Relaxed structures: Fd-3m C(100) on P4mm PbTiO3(100)

5 cells of C(100) on 2 of PbTiO3(100), with [031] along [011]; the film is strained by +3.9% and −2.1% in the plane and +0.0% along its normal. The learned potential PET-MAD placed the film on the substrate, for up to three pairs of terminations. DFT then relaxed up to 6 Å on each side of the interface, with the rest of the substrate held and the rest of the film rigid, and the same atoms of each slab alone.

The interface (C80H10O30Pb10Ti10), relaxed in r2SCAN+rVV10:
140
Lattice="3.8953 4.1329 0 -3.8953 4.1329 0 0 0 48" pbc="T T F"
O -1.95 2.581 7.312
O 1.945 2.581 7.312
Pb 0.01 3.959 7.324
Pb 0.01 8.092 7.324
Ti -1.944 2.214 9.16
Ti 1.952 2.214 9.16
O -0.002 2.579 9.192
O -1.954 4.572 9.173
O 1.941 4.572 9.173
O -0.002 6.712 9.192
O -1.951 2.558 11.164
O 1.944 2.558 11.164
Pb 0.008 4.118 11.188
Pb 0.008 8.251 11.188
Ti -1.948 2.231 13.098
Ti 1.948 2.231 13.098
O 0 2.542 13.098
O -1.948 4.576 13.098
O 1.948 4.576 13.098
O 0 6.676 13.098
Pb 0 0.016 15.046
O -1.948 2.542 15.046
O 1.948 2.542 15.046
Pb 0 4.149 15.046
Ti -1.948 2.231 16.994
Ti 1.948 2.231 16.994
O 0 2.542 16.994
O -1.948 4.576 16.994
O 1.948 4.576 16.994
O 0 6.676 16.994
Pb 0 0.016 18.941
O -1.948 2.542 18.941
O 1.948 2.542 18.941
Pb 0 4.149 18.941
O 0.004 2.562 20.801
Ti -1.944 2.217 20.934
Ti 1.923 2.24 20.858
O -1.972 4.594 20.909
O 1.977 4.567 20.873
O -0.005 6.642 20.965
O -1.742 2.456 22.846
O 1.769 2.643 22.834
Pb -0.047 4.128 22.789
Pb 3.835 4.165 22.802
O -0.021 6.433 24.302
Ti -1.856 6.264 24.695
Ti -2.14 2.285 24.956
O -2.033 4.441 25.063
O 2.912 4.843 25.121
O 0.303 3.07 25.191
C -2.236 3.855 26.392
C 2.575 2.828 26.542
C 0.306 3.695 26.477
C 3.051 4.374 26.473
C 0.807 5.317 26.519
C -3.384 4.378 27.217
C -1.018 3.683 27.26
C -0.26 6.1 27.314
C 1.316 2.926 27.359
C 2.052 5.172 27.364
C 0.897 1.579 28.125
C -1.392 2.36 28.154
C -0.7 4.901 28.219
C 0.177 7.314 28.218
C 1.687 4.045 28.333
C -0.248 1.966 29.06
C -2.563 2.794 29.084
C 2.881 3.616 29.135
C 0.499 4.471 29.139
C -1.844 5.29 29.082
C -0.634 0.732 29.987
C 0.124 3.213 29.985
C -2.205 4.042 29.978
C 0.913 5.701 29.995
C -1.426 6.517 29.994
C 1.302 2.801 30.878
C -1.035 3.628 30.878
C -3.372 4.455 30.878
C 2.081 5.281 30.878
C -0.256 6.108 30.878
C 0.913 1.561 31.768
C -1.424 2.388 31.768
C 1.692 4.041 31.768
C -0.645 4.868 31.768
C 0.134 7.348 31.768
C -0.256 1.975 32.657
C -2.593 2.801 32.657
C 2.86 3.628 32.657
C 0.523 4.455 32.657
C -1.814 5.281 32.657
C -0.645 0.735 33.546
C 0.134 3.215 33.546
C -2.203 4.041 33.546
C 0.913 5.694 33.546
C -1.424 6.521 33.546
C 1.302 2.801 34.436
C -1.035 3.628 34.436
C -3.372 4.455 34.436
C 2.081 5.281 34.436
C -0.256 6.108 34.436
C 0.913 1.561 35.325
C -1.424 2.388 35.325
C 1.692 4.041 35.325
C -0.645 4.868 35.325
C 0.134 7.348 35.325
C -0.255 1.974 36.211
C -2.592 2.801 36.211
C 2.861 3.627 36.211
C 0.524 4.454 36.211
C -1.813 5.281 36.211
C -0.644 0.735 37.097
C 0.135 3.214 37.097
C -2.203 4.041 37.097
C 0.914 5.694 37.097
C -1.423 6.521 37.097
C 1.302 2.799 37.981
C -1.035 3.625 37.981
C -3.372 4.452 37.981
C 2.081 5.279 37.981
C -0.256 6.105 37.981
C 0.914 1.555 38.878
C -1.423 2.381 38.878
C 1.693 4.035 38.878
C -0.644 4.861 38.878
C 0.135 7.341 38.878
C -0.207 2.11 39.719
C -2.545 2.937 39.719
C 2.909 3.763 39.719
C 0.572 4.59 39.719
C -1.766 5.416 39.719
H 0.164 3.033 40.023
H -2.173 3.859 40.023
H 3.28 4.686 40.023
H 0.943 5.512 40.023
H -1.394 6.339 40.023
H -0.397 1.686 40.703
H 2.719 3.339 40.703
H 0.382 4.165 40.703
H -1.956 4.992 40.703
H 1.161 6.645 40.703

The strained slab of Fd-3m C(100) alone (C80H10), relaxed in r2SCAN+rVV10:
90
Lattice="3.8953 4.1329 0 -3.8953 4.1329 0 0 0 28" pbc="T T F"
C -2.238 3.816 6.87
C 2.676 2.94 7.013
C 0.301 3.802 7.027
C 3.111 4.261 7.038
C 0.741 5.115 7.029
C -3.317 4.407 7.634
C 1.337 2.91 7.695
C -1.045 3.703 7.688
C 2.082 5.148 7.704
C -0.243 6.087 7.683
C 0.921 1.581 8.519
C -1.397 2.335 8.537
C 0.225 7.263 8.641
C 1.708 4.028 8.749
C -0.707 4.909 8.656
C -0.233 1.963 9.444
C -2.536 2.769 9.5
C 2.904 3.599 9.547
C -1.836 5.293 9.505
C 0.517 4.463 9.553
C -0.615 0.723 10.391
C 0.139 3.205 10.393
C -2.189 4.032 10.394
C 0.935 5.684 10.413
C -1.413 6.506 10.411
C 1.319 2.791 11.29
C -1.018 3.618 11.29
C -3.355 4.444 11.29
C 2.098 5.271 11.29
C -0.239 6.097 11.29
C 0.93 1.551 12.179
C -1.407 2.378 12.179
C 1.709 4.031 12.179
C -0.628 4.857 12.179
C 0.151 7.337 12.179
C -0.239 1.964 13.069
C -2.576 2.791 13.069
C 2.877 3.618 13.069
C 0.54 4.444 13.069
C -1.797 5.271 13.069
C -0.628 0.724 13.958
C 0.151 3.204 13.958
C -2.186 4.031 13.958
C 0.93 5.684 13.958
C -1.407 6.511 13.958
C 1.319 2.791 14.847
C -1.018 3.618 14.847
C -3.355 4.444 14.847
C 2.098 5.271 14.847
C -0.239 6.097 14.847
C 0.93 1.551 15.736
C -1.407 2.378 15.736
C 1.709 4.031 15.736
C -0.628 4.857 15.736
C 0.151 7.337 15.736
C -0.238 1.964 16.622
C -2.575 2.79 16.622
C 2.878 3.617 16.622
C 0.541 4.444 16.622
C -1.796 5.27 16.622
C -0.627 0.724 17.509
C 0.152 3.204 17.509
C -2.186 4.03 17.509
C 0.931 5.684 17.509
C -1.407 6.51 17.509
C 1.319 2.788 18.392
C -1.018 3.615 18.392
C -3.355 4.441 18.392
C 2.098 5.268 18.392
C -0.239 6.095 18.392
C 0.931 1.544 19.289
C -1.406 2.371 19.289
C 1.71 4.024 19.289
C -0.627 4.851 19.289
C 0.152 7.33 19.289
C -0.19 2.099 20.131
C -2.528 2.926 20.131
C 2.926 3.753 20.131
C 0.589 4.579 20.131
C -1.749 5.406 20.131
H 0.181 3.022 20.434
H -2.156 3.849 20.434
H 3.297 4.675 20.434
H 0.96 5.502 20.434
H -1.377 6.328 20.434
H -0.38 1.675 21.114
H 2.736 3.328 21.114
H 0.399 4.155 21.114
H -1.939 4.981 21.114
H 1.178 6.635 21.114

The interface (C80H10O30Pb10Ti10), relaxed in r2SCAN+rVV10:
140
Lattice="3.8953 4.1329 0 -3.8953 4.1329 0 0 0 48" pbc="T T F"
O 0.003 2.51 6.87
O 0.003 6.643 6.87
O -1.947 4.601 6.98
O 1.948 4.601 6.98
Ti -1.95 2.236 7.059
Ti 1.945 2.236 7.059
Pb 0 0.076 8.723
Pb 0 4.209 8.723
O -1.948 2.512 8.868
O 1.948 2.512 8.868
O 0.001 2.549 10.831
O -1.949 4.594 10.834
O 1.946 4.594 10.834
O 0.001 6.682 10.831
Ti -1.954 2.227 10.854
Ti 1.941 2.227 10.854
Pb 0 0.016 12.768
O -1.948 2.542 12.768
O 1.948 2.542 12.768
Pb 0 4.149 12.768
Ti -1.948 2.231 14.715
Ti 1.948 2.231 14.715
O 0 2.542 14.715
O -1.948 4.576 14.715
O 1.948 4.576 14.715
O 0 6.676 14.715
Pb 0 0.016 16.663
O -1.948 2.542 16.663
O 1.948 2.542 16.663
Pb 0 4.149 16.663
Ti -1.948 2.231 18.611
Ti 1.948 2.231 18.611
O 0 2.542 18.611
O -1.948 4.576 18.611
O 1.948 4.576 18.611
O 0 6.676 18.611
O -1.969 2.512 20.542
O 1.994 2.547 20.583
Pb 3.8 4.14 20.649
Pb 0.026 4.175 20.61
Ti -1.965 2.246 22.346
O -0.041 2.474 22.518
O 1.934 4.595 22.458
Ti 1.82 2.211 22.587
O -1.881 4.509 22.634
O 0.107 6.691 22.647
O 2.068 2.472 24.361
Pb -0.392 4.684 24.695
Pb 3.597 4.038 24.837
O -1.944 2.259 25.692
C -1.927 2.364 26.93
C -0.997 5.292 26.944
C -0.466 6.893 26.927
C 0.584 2.167 27.099
C 1.02 3.504 27.104
C -2.272 5.392 27.749
C -0.749 2.047 27.762
C 2.37 3.507 27.764
C 0.01 4.465 27.787
C 0.791 6.876 27.751
C -2.714 4.071 28.606
C 2.768 4.842 28.604
C -0.435 3.269 28.735
C 0.48 5.65 28.703
C 1.998 2.381 28.787
C 0.028 0.324 29.521
C 0.793 2.811 29.608
C -1.569 3.649 29.581
C 1.619 5.263 29.564
C -0.724 6.086 29.609
C 0.411 1.56 30.459
C -1.92 2.386 30.46
C 1.203 4.04 30.471
C -1.143 4.866 30.478
C -0.349 7.345 30.456
C -0.748 1.975 31.355
C 2.368 3.629 31.355
C 0.031 4.455 31.355
C -2.306 5.282 31.355
C 0.81 6.935 31.355
C 1.979 2.389 32.244
C -0.358 3.215 32.244
C -2.695 4.042 32.244
C 2.758 4.868 32.244
C 0.421 5.695 32.244
C 0.031 0.322 33.134
C 0.81 2.802 33.134
C -1.527 3.629 33.134
C 1.589 5.282 33.134
C -0.748 6.108 33.134
C 0.421 1.562 34.023
C -1.916 2.389 34.023
C 1.2 4.042 34.023
C -1.137 4.868 34.023
C -0.358 7.348 34.023
C -0.748 1.975 34.912
C 2.368 3.629 34.912
C 0.031 4.455 34.912
C -2.306 5.282 34.912
C 0.81 6.935 34.912
C 1.979 2.389 35.801
C -0.358 3.215 35.801
C -2.695 4.042 35.801
C 2.758 4.868 35.801
C 0.421 5.695 35.801
C 0.031 0.322 36.687
C 0.811 2.801 36.687
C -1.527 3.628 36.687
C 1.59 5.281 36.687
C -0.748 6.108 36.687
C 0.421 1.562 37.573
C -1.916 2.388 37.573
C 1.201 4.042 37.573
C -1.137 4.868 37.573
C -0.358 7.348 37.573
C -0.748 1.973 38.457
C 2.368 3.626 38.457
C 0.031 4.453 38.457
C -2.306 5.279 38.457
C 0.81 6.932 38.457
C 1.98 2.382 39.354
C -0.357 3.209 39.354
C -2.694 4.035 39.354
C 2.759 4.862 39.354
C 0.422 5.689 39.354
C 0.079 0.457 40.196
C 0.858 2.937 40.196
C -1.479 3.764 40.196
C 1.638 5.417 40.196
C -0.7 6.244 40.196
H 0.451 1.38 40.499
H -1.886 2.207 40.499
H 1.23 3.86 40.499
H -1.107 4.686 40.499
H -0.328 7.166 40.499
H 0.668 2.513 41.179
H -1.669 3.34 41.179
H 3.785 4.166 41.179
H 1.448 4.993 41.179
H -0.89 5.819 41.179
